Relaxed point defects in CaSrTiO4 (Pbcm)

Each is one defect in a periodic cell, named by the atoms that it adds and removes. Nearby atoms may have rearranged, and its site needn't be the most stable one. Unless it was free, the lattice is the bulk crystal's, which may come from another functional.

Sr in place of one Ti atom (Ca16O64Sr17Ti15, charge -2), loosely relaxed in r2SCAN:
112
Lattice="0 -10.9955 0 12.1597 0 0 0 -5.4977 10.8897" pbc="T T T"
O 9.28 -4.133 0.005
O 2.711 -7.016 0.155
O 5.176 -11.297 1.239
Sr 4.793 -8.201 1.212
O 11.142 -7.883 1.162
O 4.925 -5.593 1.248
O 11.181 -2.591 1.184
Sr 2.785 -11.092 1.296
Ca 10.902 -11.112 1.265
Ca 10.922 -5.556 1.265
Sr 4.846 -2.776 1.308
Sr 7.456 -10.956 1.372
O 7.259 -8.345 1.431
Ti 9.277 -8.23 1.358
Ti 2.894 -5.503 1.356
Sr 7.38 -5.5 1.362
Ti 9.252 -2.764 1.367
O 7.285 -2.934 1.455
Ca 1.185 -8.205 1.643
O 0.969 -5.379 1.657
Ca 1.156 -3.014 1.685
O 0.617 -10.346 1.868
O 3.112 -3.987 2.58
O 9.475 -9.604 2.728
O 3.215 -9.299 2.672
O 9.205 -6.857 2.716
O 9.49 -4.12 2.74
O 9.248 -1.378 2.718
O 2.967 -6.681 2.904
O 2.624 -12.325 3.153
Sr 4.789 -11.033 3.99
O 7.262 -10.875 3.989
O 7.266 -5.344 3.988
Ti 9.254 -10.996 4.091
Ca 1.144 -10.723 4.061
O 1.02 -8.258 4.088
Sr 7.403 -8.276 4.057
Ti 3.079 -8.203 4.103
Sr 4.827 -5.46 4.052
Ti 9.254 -5.495 4.08
O 0.945 -3.181 4.127
Ti 2.941 -2.8 4.149
Sr 7.389 -2.761 4.062
O 4.944 -2.671 4.137
Ca 10.922 -8.139 4.158
Ca 1.232 -5.548 4.154
Ca 10.928 -2.664 4.213
O 5.019 -8.047 4.279
O 11.142 -5.765 4.298
O 11.13 -11.241 4.36
O 2.996 -9.759 5.292
O 3.014 -4.363 5.316
O 9.007 -12.384 5.441
O 9.01 -6.885 5.435
O 9.234 -9.63 5.454
O 9.283 -4.131 5.456
O 2.868 -12.632 5.699
O 2.856 -7.01 5.666
O 11.15 -8.043 6.546
O 11.149 -13.495 6.615
O 4.987 -11.093 6.672
Ca 10.932 -11.102 6.736
Ca 1.23 -8.41 6.71
Ca 10.931 -5.629 6.712
Ca 1.204 -13.896 6.758
Sr 4.831 -13.707 6.84
Ti 9.249 -13.746 6.812
Ti 2.978 -11.018 6.754
Sr 7.391 -10.959 6.801
O 1.01 -10.87 6.799
Ti 9.255 -8.253 6.809
O 4.98 -5.593 6.831
Ti 2.99 -5.505 6.819
Sr 7.41 -5.485 6.816
O 7.278 -13.894 6.909
Sr 4.805 -8.221 6.857
O 0.98 -5.326 6.91
O 7.266 -8.359 6.957
O 3.047 -14.934 7.949
O 3.103 -9.544 7.997
O 9.505 -15.109 8.175
O 9.224 -12.355 8.161
O 9.489 -9.606 8.174
O 9.273 -6.861 8.151
O 2.972 -12.161 8.296
O 2.899 -6.721 8.352
O 0.877 -8.684 8.983
O 0.954 -13.816 9.207
Ca 1.207 -10.968 9.305
Ca 1.215 -5.324 9.307
O 7.259 -10.825 9.423
O 7.306 -5.37 9.417
Sr 7.397 -13.756 9.511
Ti 2.865 -13.692 9.469
O 4.978 -13.57 9.54
Ti 9.236 -10.975 9.522
Sr 4.771 -10.928 9.508
Ti 2.702 -8.275 9.496
Sr 7.367 -8.236 9.537
Sr 4.846 -5.486 9.509
Ti 9.284 -5.491 9.514
Ca 10.928 -13.597 9.613
Ca 10.971 -8.158 9.615
O 11.164 -11.216 9.711
O 4.848 -8.14 9.679
O 11.199 -5.744 9.697
O 2.977 -15.173 10.493
O 2.818 -9.81 10.739
O 2.019 -7.255 10.844
O 9.324 -15.11 10.886
O 9.018 -12.361 10.867
O 9.068 -6.892 10.877

Sr in place of one Ti atom (Ca16O64Sr17Ti15, charge -1, atomic moments summing to 0.9 μB), loosely relaxed in r2SCAN:
112
Lattice="0 -10.9955 0 12.1597 0 0 0 -5.4977 10.8897" pbc="T T T"
O 9.299 -4.133 0.005
O 2.74 -6.989 0.137
O 5.149 -11.294 1.247
Ca 10.857 -11.141 1.249
Sr 4.793 -8.174 1.218
O 11.166 -7.966 1.197
O 11.188 -2.559 1.202
Sr 2.81 -11.093 1.307
O 4.933 -5.574 1.255
Ca 10.916 -5.599 1.277
Sr 4.852 -2.818 1.303
Sr 7.457 -10.966 1.367
O 7.253 -8.357 1.428
Ti 9.258 -8.25 1.36
Ti 2.911 -5.491 1.358
Sr 7.398 -5.504 1.357
O 7.284 -2.927 1.447
Ti 9.257 -2.776 1.367
Ca 1.232 -8.103 1.642
O 0.968 -5.417 1.641
Ca 1.162 -3.034 1.655
O 0.653 -10.339 1.865
O 3.101 -3.996 2.592
O 9.458 -9.624 2.719
O 3.209 -9.304 2.667
O 9.207 -6.875 2.714
O 9.483 -4.131 2.729
O 9.237 -1.384 2.717
O 2.961 -6.693 2.892
O 2.568 -12.328 3.134
Sr 4.78 -11.05 4.041
O 7.248 -10.884 3.98
O 7.266 -5.351 3.982
Ti 9.243 -11.001 4.088
O 1.013 -8.306 4.067
Sr 7.399 -8.274 4.065
Ti 3.084 -8.206 4.109
Sr 4.823 -5.461 4.061
Ti 9.254 -5.503 4.081
O 0.947 -3.176 4.124
Ti 2.924 -2.79 4.144
Sr 7.393 -2.766 4.072
O 4.936 -2.661 4.115
Ca 1.177 -10.767 4.176
Ca 10.919 -8.152 4.159
Ca 1.233 -5.529 4.155
Ca 10.93 -2.663 4.203
O 11.141 -11.225 4.319
O 5.011 -8.043 4.274
O 11.144 -5.775 4.279
O 3.015 -9.735 5.313
O 3.019 -4.333 5.327
O 9.024 -12.381 5.437
O 9.236 -9.632 5.448
O 9.014 -6.884 5.44
O 9.296 -4.135 5.449
O 2.828 -6.99 5.637
O 2.857 -12.596 5.674
O 11.15 -13.492 6.612
O 11.151 -8.042 6.553
O 4.984 -11.094 6.684
Ca 10.93 -11.1 6.726
Ca 1.227 -8.392 6.734
Ca 10.928 -5.629 6.695
Ca 1.206 -13.88 6.763
Sr 4.821 -13.699 6.821
Ti 9.255 -13.75 6.808
Ti 2.985 -11.003 6.78
Sr 7.395 -10.962 6.811
O 1.009 -10.846 6.768
Ti 9.257 -8.255 6.807
O 4.971 -5.599 6.827
Ti 2.979 -5.498 6.812
Sr 7.406 -5.485 6.804
O 7.277 -13.887 6.898
Sr 4.799 -8.209 6.858
O 0.976 -5.311 6.897
O 7.265 -8.36 6.956
O 3.054 -14.942 7.961
O 3.102 -9.542 8.022
O 9.495 -15.116 8.169
O 9.223 -12.361 8.161
O 9.492 -9.616 8.171
O 9.278 -6.865 8.157
O 2.963 -12.162 8.289
O 2.879 -6.73 8.332
O 0.889 -8.682 9.002
O 0.961 -13.805 9.198
Ca 1.213 -10.964 9.325
Ca 1.215 -5.312 9.286
O 7.269 -10.843 9.444
O 7.298 -5.382 9.417
Sr 7.401 -13.752 9.504
Ti 2.87 -13.691 9.471
O 4.971 -13.581 9.541
Ti 9.254 -10.981 9.517
Sr 4.77 -10.931 9.513
Ti 2.707 -8.252 9.512
Sr 7.372 -8.241 9.535
Sr 4.828 -5.474 9.467
Ti 9.276 -5.493 9.505
Ca 10.935 -13.618 9.613
Ca 10.978 -8.151 9.615
O 11.172 -11.23 9.716
O 4.839 -8.123 9.684
O 11.204 -5.722 9.719
O 2.953 -15.169 10.509
O 2.821 -9.772 10.768
O 1.997 -7.216 10.836
O 9.31 -15.122 10.889
O 9.053 -12.375 10.879
O 9.075 -6.888 10.883

Ca in place of one O atom (Ca17O63Sr16Ti16, charge +4), loosely relaxed in r2SCAN:
112
Lattice="0 -10.9955 0 12.1597 0 0 0 -5.4977 10.8897" pbc="T T T"
O 2.999 -9.621 -0.001
O 9.321 -1.139 0.164
O 7.335 -8.481 1.153
O 0.997 -5.362 1.213
Ca 1.257 -2.92 1.247
Ti 2.87 -10.987 1.344
O 0.864 -10.721 1.261
Sr 4.774 -8.272 1.336
O 7.227 -2.786 1.271
O 4.844 -11.092 1.421
Sr 7.319 -11.052 1.41
Ti 9.185 -8.122 1.446
O 11.15 -8.069 1.422
O 4.929 -5.621 1.375
Ti 2.957 -5.498 1.363
Sr 7.335 -5.424 1.354
Ca 10.949 -5.441 1.432
Ti 9.188 -2.772 1.392
Sr 4.734 -2.705 1.374
Ca 1.318 -8.121 1.58
O 11.148 -2.765 1.565
Ca 11.014 -11.53 1.906
O 9.377 -9.775 2.495
O 2.924 -9.602 2.712
O 9.011 -6.906 2.731
O 2.835 -6.83 2.743
O 2.94 -4.108 2.692
O 9.164 -4.148 2.738
O 2.622 -1.369 2.712
O 9.072 -1.468 2.823
O 11.123 -5.689 3.874
O 4.934 -8.156 3.983
Ca 10.932 -8.135 4.006
Sr 4.76 -5.486 4.033
O 4.879 -2.627 4.013
Sr 4.723 -11.036 4.075
Ti 9.128 -11.016 4.079
O 7.229 -10.823 4.091
O 0.981 -8.35 4.134
Ti 3.005 -8.251 4.102
Sr 7.323 -8.22 4.137
Ti 9.237 -5.453 4.145
Sr 7.312 -2.8 4.095
Ti 2.846 -2.737 4.061
O 11.15 -11.286 4.157
Ca 1.25 -10.819 4.197
Ca 1.238 -5.468 4.156
O 7.235 -5.417 4.171
Ca 10.931 -2.734 4.239
O 0.973 -3.072 4.28
O 2.821 -12.371 5.435
O 3.074 -9.606 5.437
O 9.37 -9.584 5.359
O 2.925 -6.874 5.424
O 9.233 -6.877 5.43
O 3.081 -4.141 5.444
O 9.023 -12.383 5.461
O 9.399 -4.18 5.565
O 0.984 -10.684 6.634
Ca 1.242 -13.935 6.719
Ca 10.934 -10.985 6.66
Ca 1.247 -8.29 6.716
O 7.223 -8.316 6.695
Ti 9.219 -8.279 6.744
Sr 7.318 -5.532 6.733
O 0.995 -5.417 6.729
O 7.254 -13.952 6.843
Sr 4.733 -13.721 6.809
Ti 9.153 -13.699 6.825
O 11.147 -13.443 6.785
Ti 2.864 -11.024 6.825
Sr 7.312 -10.932 6.802
Sr 4.762 -8.266 6.83
Ti 3.013 -5.506 6.761
O 4.885 -11.134 6.859
O 4.939 -5.604 6.871
Ca 10.952 -5.639 6.895
O 11.122 -8.081 6.97
O 9.068 -12.256 8.1
O 9.152 -9.57 8.149
O 2.859 -6.945 8.108
O 9 -6.83 8.14
O 2.644 -12.399 8.157
O 2.967 -9.658 8.193
O 2.941 -4.171 8.167
O 9.434 -14.916 8.546
Ca 11.012 -13.139 9.048
O 11.184 -5.8 9.341
Ca 1.341 -5.693 9.268
O 11.143 -10.926 9.353
Ca 10.967 -8.286 9.419
Ti 9.185 -5.615 9.437
Ti 2.87 -13.772 9.533
O 4.85 -13.659 9.464
Sr 7.326 -13.687 9.486
Sr 4.734 -11.051 9.516
Ti 9.164 -10.928 9.508
Ti 2.984 -8.263 9.511
Sr 7.326 -8.286 9.533
O 4.937 -8.131 9.503
Sr 4.778 -5.478 9.538
O 0.867 -14.046 9.566
O 7.212 -10.902 9.613
Ca 1.264 -10.811 9.612
O 1.015 -8.38 9.643
O 7.323 -5.307 9.705
Ca 11.665 -15.177 10.814
O 9.264 -12.465 10.791
O 2.828 -12.399 10.883
O 3.073 -9.623 10.885
O 9.304 -9.573 10.878
O 2.848 -6.851 10.87

Ca in place of one Ti atom (Ca17O64Sr16Ti15, charge -2), loosely relaxed in r2SCAN:
112
Lattice="0 -10.9955 0 12.1597 0 0 0 -5.4977 10.8897" pbc="T T T"
O 2.806 -6.857 0
Sr 4.771 -8.224 1.347
O 5.154 -11.301 1.35
Ca 10.885 -11.124 1.356
Ca 2.899 -11.043 1.357
Sr 7.439 -10.96 1.36
O 7.25 -8.37 1.361
Ca 1.222 -8.307 1.381
Ti 9.281 -8.23 1.36
O 11.147 -7.881 1.354
O 4.927 -5.605 1.353
Ca 10.917 -5.562 1.357
Ti 2.9 -5.506 1.36
Sr 7.374 -5.496 1.358
O 0.965 -5.303 1.366
Ca 1.243 -2.929 1.386
O 7.278 -2.939 1.362
Sr 4.795 -2.77 1.358
Ti 9.257 -2.766 1.36
O 11.191 -2.541 1.357
O 0.729 -10.46 1.453
O 9.422 -9.615 2.726
O 9.098 -6.864 2.73
O 2.821 -6.828 2.749
O 2.995 -4.135 2.72
O 9.406 -4.129 2.728
O 9.141 -1.385 2.726
O 3.139 -9.49 2.814
O 2.483 -1.507 2.863
Sr 4.785 -11.035 4.046
Ca 1.213 -10.795 4.01
O 4.911 -2.626 4.042
Ti 9.258 -10.994 4.088
O 7.264 -10.854 4.088
O 0.993 -8.394 4.136
Sr 7.386 -8.267 4.077
Ti 2.967 -8.224 4.1
Ca 10.932 -8.128 4.113
O 11.163 -5.771 4.116
Ca 1.247 -5.478 4.146
Sr 4.778 -5.484 4.083
Ti 9.247 -5.495 4.088
O 7.25 -5.327 4.084
Ti 2.86 -2.776 4.11
Sr 7.372 -2.761 4.066
Ca 10.94 -2.667 4.131
O 11.17 -11.274 4.175
O 4.982 -8.021 4.157
O 0.938 -3.173 4.318
O 9.098 -12.377 5.447
O 3.056 -9.61 5.444
O 9.37 -9.62 5.445
O 9.087 -6.873 5.443
O 9.391 -4.121 5.449
O 2.827 -12.418 5.478
O 2.817 -6.853 5.493
O 3.095 -4.182 5.464
O 4.96 -11.135 6.745
O 0.989 -10.761 6.748
Ca 1.238 -13.861 6.795
O 7.248 -13.898 6.793
Sr 4.778 -13.716 6.795
Ti 9.236 -13.744 6.805
O 11.16 -13.48 6.829
Ca 10.94 -11.101 6.777
Ti 2.925 -10.996 6.775
Sr 7.379 -10.97 6.798
Ca 1.24 -8.359 6.81
O 7.25 -8.394 6.828
Sr 4.778 -8.225 6.815
Ti 9.24 -8.246 6.805
O 11.162 -7.98 6.762
Ca 10.941 -5.6 6.822
Ti 2.945 -5.498 6.829
Sr 7.384 -5.476 6.811
O 4.966 -5.64 6.864
O 0.994 -5.266 6.869
O 3.061 -15.078 8.136
O 2.813 -12.321 8.149
O 3.093 -9.649 8.12
O 9.092 -12.371 8.165
O 9.401 -9.619 8.16
O 2.828 -6.881 8.169
O 9.116 -6.877 8.163
O 9.383 -4.124 8.165
O 0.93 -8.668 9.263
O 0.982 -13.911 9.453
Sr 7.384 -13.762 9.528
Ti 2.949 -13.72 9.507
Ca 10.929 -13.628 9.497
O 4.973 -13.525 9.472
O 11.161 -11.272 9.507
Ca 1.241 -10.968 9.474
Sr 4.769 -10.981 9.511
Ti 9.247 -10.993 9.52
O 7.248 -10.823 9.518
Ti 2.845 -8.271 9.505
Sr 7.37 -8.256 9.539
Ca 10.94 -8.163 9.487
O 11.18 -5.772 9.467
Ti 9.261 -5.496 9.522
O 7.269 -5.356 9.514
Ca 1.234 -5.317 9.535
O 4.9 -8.119 9.582
Sr 4.791 -5.532 9.557
O 3.106 -15.02 10.763
O 2.434 -7.028 10.773
O 9.416 -15.112 10.883
O 9.091 -12.362 10.879
O 2.981 -9.653 10.869
O 9.401 -9.627 10.882
O 9.135 -6.885 10.881

Ca in place of one Ti atom (Ca17O64Sr16Ti15, charge -1, atomic moments summing to 0.8 μB), loosely relaxed in r2SCAN:
112
Lattice="0 -10.9955 0 12.1597 0 0 0 -5.4977 10.8897" pbc="T T T"
O 2.71 -6.873 0.022
O 9.068 -1.379 0
O 5.095 -11.234 1.209
O 11.177 -7.991 1.167
O 4.925 -5.584 1.247
O 11.195 -2.55 1.181
Ca 10.853 -11.124 1.254
Ca 2.871 -11.035 1.327
Sr 4.773 -8.22 1.265
Ca 10.929 -5.598 1.27
Sr 7.418 -10.97 1.37
O 7.253 -8.353 1.441
Ti 9.262 -8.243 1.355
Ti 2.906 -5.501 1.359
Sr 7.382 -5.492 1.367
O 7.271 -2.901 1.448
Sr 4.789 -2.769 1.354
Ti 9.257 -2.769 1.365
Ca 1.26 -8.208 1.526
O 0.972 -5.379 1.629
Ca 1.218 -2.967 1.57
O 0.717 -10.451 1.85
O 9.466 -9.633 2.707
O 9.23 -6.882 2.724
O 3.092 -4.115 2.697
O 9.482 -4.137 2.717
O 9.252 -1.387 2.723
O 3.231 -9.473 2.771
O 2.964 -6.817 2.772
O 2.699 -12.452 2.888
O 7.26 -10.881 3.984
O 1.012 -8.388 3.969
O 7.264 -5.363 3.986
Sr 4.786 -11.054 4.054
Ti 9.255 -10.996 4.086
Ca 1.253 -10.852 4.133
Sr 7.392 -8.265 4.068
Ti 3.049 -8.233 4.095
Ca 1.247 -5.488 4.077
Sr 4.799 -5.475 4.086
Ti 9.259 -5.503 4.078
O 0.954 -3.113 4.087
Ti 2.909 -2.782 4.124
Sr 7.386 -2.764 4.067
O 4.937 -2.661 4.139
Ca 10.934 -8.163 4.155
Ca 10.929 -2.66 4.19
O 11.171 -11.213 4.31
O 4.988 -8.039 4.275
O 11.164 -5.761 4.282
O 9.04 -12.37 5.444
O 2.993 -9.651 5.412
O 9.247 -9.619 5.437
O 9.027 -6.874 5.448
O 3.005 -4.219 5.422
O 9.286 -4.121 5.436
O 2.804 -12.458 5.528
O 2.75 -6.907 5.52
O 11.159 -13.503 6.616
O 11.168 -8.039 6.564
O 4.979 -11.107 6.684
Ca 10.939 -11.096 6.726
Ca 10.934 -5.614 6.7
Ca 1.227 -13.85 6.792
Sr 4.79 -13.719 6.809
Ti 9.252 -13.747 6.807
Ti 2.979 -10.988 6.799
Sr 7.396 -10.968 6.813
O 1.011 -10.832 6.849
Ca 1.241 -8.384 6.793
Ti 9.257 -8.252 6.807
O 4.947 -5.626 6.789
Ti 2.943 -5.509 6.803
Sr 7.391 -5.489 6.814
O 7.263 -13.88 6.89
O 7.263 -8.361 6.944
Sr 4.786 -8.22 6.852
O 0.975 -5.276 6.94
O 3.089 -15.051 8.089
O 3.122 -9.611 8.113
O 9.224 -12.375 8.173
O 2.95 -12.276 8.192
O 9.485 -9.628 8.159
O 9.276 -6.878 8.169
O 2.87 -6.822 8.222
O 9.477 -4.131 8.157
O 0.907 -8.648 9.102
O 0.957 -13.838 9.211
Ca 1.225 -5.327 9.335
Ca 1.23 -10.952 9.352
O 7.258 -10.847 9.44
O 7.273 -5.387 9.417
Sr 7.383 -13.756 9.512
Ti 2.874 -13.71 9.484
Sr 4.763 -10.969 9.537
Ti 9.25 -10.983 9.519
Ti 2.764 -8.238 9.536
Sr 7.353 -8.231 9.547
Sr 4.787 -5.475 9.517
Ti 9.265 -5.494 9.509
O 4.946 -13.599 9.575
Ca 10.928 -13.622 9.596
Ca 10.957 -8.156 9.608
O 11.173 -11.227 9.714
O 4.84 -8.107 9.671
O 11.193 -5.708 9.726
O 2.86 -15.043 10.723
O 2.196 -7.041 10.81
O 9.281 -15.113 10.879
O 9.046 -12.364 10.888
O 2.838 -9.664 10.865
O 9.287 -9.619 10.882

Ti in place of one O atom (Ca16O63Sr16Ti17, charge +4), loosely relaxed in r2SCAN:
112
Lattice="0 -10.9955 0 12.1597 0 0 0 -5.4977 10.8897" pbc="T T T"
O 9.214 -4.131 0.001
O 2.714 -1.35 0.004
O 9.119 -1.33 0.103
O 11.25 -8.101 1.014
O 0.709 -10.44 1.223
O 7.322 -8.472 1.234
Ca 10.908 -5.544 1.222
Ti 2.987 -10.983 1.344
Ti 9.222 -8.277 1.297
O 4.912 -5.605 1.268
Sr 7.378 -5.511 1.346
O 11.161 -2.717 1.306
O 4.845 -11.153 1.395
Sr 7.342 -11.06 1.419
Sr 4.79 -8.219 1.384
Ti 2.936 -5.505 1.358
Ca 1.239 -2.953 1.384
O 7.201 -2.893 1.413
Sr 4.752 -2.781 1.352
Ti 9.139 -2.805 1.379
O 0.984 -5.431 1.521
Ca 1.335 -8.056 1.649
Ca 10.851 -11.498 1.75
O 9.388 -9.744 2.593
O 2.561 -12.318 2.696
O 2.966 -9.621 2.704
O 9.318 -6.974 2.699
O 2.972 -6.849 2.746
O 9.348 -4.21 2.699
O 3.015 -4.095 2.685
O 9.11 -1.509 2.818
O 7.22 -10.865 4.032
O 1.009 -8.331 4.012
O 7.248 -5.475 3.997
Ti 2.841 -2.72 4.049
O 4.85 -2.597 4.035
O 11.151 -11.262 4.125
Sr 4.744 -11.024 4.139
Ti 9.157 -10.983 4.097
Ti 2.995 -8.253 4.131
O 4.953 -8.214 4.062
Sr 7.398 -8.236 4.098
Ca 1.23 -5.463 4.062
Sr 4.777 -5.496 4.054
Ti 9.259 -5.525 4.053
O 0.957 -3.069 4.143
Sr 7.333 -2.814 4.089
Ca 1.221 -10.809 4.178
Ca 10.923 -8.145 4.208
Ca 10.894 -2.733 4.196
O 11.155 -5.696 4.263
O 2.744 -12.367 5.439
O 9.049 -12.372 5.45
O 9.276 -9.615 5.426
O 2.894 -6.872 5.438
O 9.074 -6.872 5.449
O 3.014 -4.126 5.428
O 3.011 -9.618 5.453
O 9.28 -4.137 5.468
O 11.153 -8.054 6.633
Ca 1.22 -13.932 6.702
Sr 4.743 -13.719 6.74
Ca 10.897 -11.006 6.669
Ca 10.926 -5.597 6.677
Ti 2.998 -5.49 6.747
Ti 9.158 -13.729 6.763
O 11.148 -13.484 6.771
O 4.853 -11.152 6.844
Ti 2.849 -11.027 6.829
Sr 7.336 -10.92 6.788
O 0.96 -10.674 6.757
Ca 1.231 -8.279 6.822
Sr 4.78 -8.25 6.819
Ti 9.252 -8.205 6.819
O 4.956 -5.535 6.814
Sr 7.398 -5.501 6.778
O 7.22 -13.891 6.862
O 7.244 -8.276 6.896
O 1.012 -5.418 6.866
O 9.102 -12.257 8.087
O 2.979 -6.898 8.131
O 2.97 -15.122 8.177
O 2.567 -12.426 8.182
O 3.024 -9.649 8.195
O 9.344 -9.554 8.182
O 9.311 -6.809 8.22
O 9.4 -15.009 8.317
Ca 10.864 -13.239 9.134
Ca 1.339 -5.697 9.231
O 0.986 -8.309 9.369
Ti 2.982 -13.759 9.537
Sr 7.336 -13.673 9.459
O 4.841 -13.585 9.492
Sr 4.754 -10.964 9.533
O 7.206 -10.867 9.486
Ti 9.148 -10.92 9.485
Ca 1.237 -10.78 9.475
Ti 2.949 -8.241 9.519
Sr 7.379 -8.229 9.534
Sr 4.79 -5.521 9.499
O 11.16 -11.037 9.593
O 4.916 -8.136 9.617
Ti 9.221 -5.44 9.562
O 0.71 -14.316 9.654
Ca 10.906 -8.172 9.655
O 7.324 -5.278 9.66
O 11.25 -5.664 9.865
O 9.121 -12.437 10.799
O 3.046 -15.118 10.887
Ti 11.77 -15.129 10.883
O 2.702 -12.395 10.874
O 2.896 -9.622 10.883

Ti in place of one O atom (Ca16O63Sr16Ti17, charge +6), relaxed in r2SCAN:
112
Lattice="0 -10.9955 0 12.1597 0 0 0 -5.4977 10.8897" pbc="T T T"
O 3.043 -9.614 0.006
O 2.894 -4.115 0.018
O 9.125 -1.497 0.032
O 2.704 -1.34 0.027
Ti 11.714 -9.624 0.062
O 9.131 -4.238 0.084
O 9.646 -9.908 0.562
O 11.261 -7.962 0.916
O 0.674 -10.391 1.24
Ti 9.23 -8.158 1.219
Ca 10.97 -5.447 1.237
O 4.925 -5.609 1.254
O 11.153 -2.891 1.318
O 4.86 -11.125 1.391
Sr 7.347 -11.079 1.378
Ti 3.004 -10.967 1.356
O 7.379 -8.467 1.413
Sr 4.79 -8.239 1.418
Ti 2.978 -5.501 1.382
Sr 7.319 -5.513 1.392
Ti 9.092 -2.876 1.386
Sr 4.738 -2.756 1.379
Ca 1.27 -2.989 1.459
O 7.188 -2.881 1.465
Ca 10.932 -11.68 1.648
Ca 1.33 -8.009 1.645
O 1.015 -5.437 1.569
O 2.599 -12.299 2.711
O 2.938 -9.612 2.718
O 3.058 -4.092 2.706
O 9.38 -7.157 2.804
O 3.015 -6.849 2.757
O 9.279 -4.24 2.764
O 9.169 -1.464 2.788
O 10.972 -10.651 3.775
O 7.336 -10.772 3.904
O 1.026 -8.242 4.05
O 7.255 -5.532 4.027
Sr 4.751 -10.996 4.132
Ti 3.002 -8.242 4.149
O 4.952 -8.243 4.093
Sr 7.344 -8.226 4.144
Ti 9.24 -5.601 4.092
Ca 1.263 -5.485 4.084
Sr 4.765 -5.489 4.096
O 0.955 -3.021 4.076
Sr 7.344 -2.876 4.12
Ti 2.871 -2.702 4.07
O 4.877 -2.578 4.081
Ti 9.18 -11.127 4.203
Ca 1.201 -10.753 4.15
Ca 10.908 -3.049 4.191
Ca 10.985 -8.207 4.34
O 11.144 -5.573 4.284
O 2.978 -4.118 5.431
O 2.745 -12.372 5.453
O 9.177 -12.407 5.451
O 2.99 -9.625 5.451
O 9.205 -9.628 5.49
O 2.942 -6.866 5.464
O 9.11 -6.887 5.489
O 9.248 -4.189 5.559
Ca 1.243 -13.919 6.701
O 0.928 -10.676 6.689
Ca 10.943 -5.647 6.738
Sr 4.733 -13.72 6.763
O 11.159 -13.527 6.796
O 4.841 -11.141 6.832
Ti 2.824 -11.017 6.832
Sr 7.297 -10.98 6.829
Ti 9.175 -8.234 6.827
O 11.121 -8.127 6.753
Ti 2.991 -5.484 6.777
O 4.951 -5.476 6.831
Sr 7.365 -5.509 6.814
O 7.269 -13.819 6.879
Ti 9.232 -13.812 6.872
Ca 10.888 -10.873 6.863
Ca 1.246 -8.264 6.865
Sr 4.746 -8.262 6.852
O 7.217 -8.236 6.921
O 1.011 -5.455 6.869
O 9.156 -12.216 8.084
O 2.93 -15.099 8.182
O 2.527 -12.409 8.201
O 2.99 -9.642 8.2
O 2.987 -6.877 8.158
O 9.26 -6.721 8.212
O 9.257 -9.492 8.265
O 9.436 -14.93 8.475
Ca 10.979 -13.136 9.146
Ca 1.328 -5.668 9.271
Sr 7.294 -13.704 9.432
O 0.991 -8.303 9.364
O 4.833 -13.589 9.497
Sr 4.717 -10.965 9.524
O 7.171 -10.904 9.463
Ti 9.075 -10.906 9.481
Ca 1.271 -10.764 9.533
Ti 2.931 -8.224 9.55
Sr 7.325 -8.237 9.537
Sr 4.769 -5.51 9.499
Ti 2.976 -13.752 9.553
O 11.144 -10.933 9.572
Ca 10.924 -8.26 9.631
O 4.899 -8.14 9.639
Ti 9.218 -5.52 9.613
O 0.673 -14.351 9.72
O 7.329 -5.301 9.674
O 11.247 -5.678 9.898
O 9.057 -12.453 10.774
O 2.713 -12.38 10.885
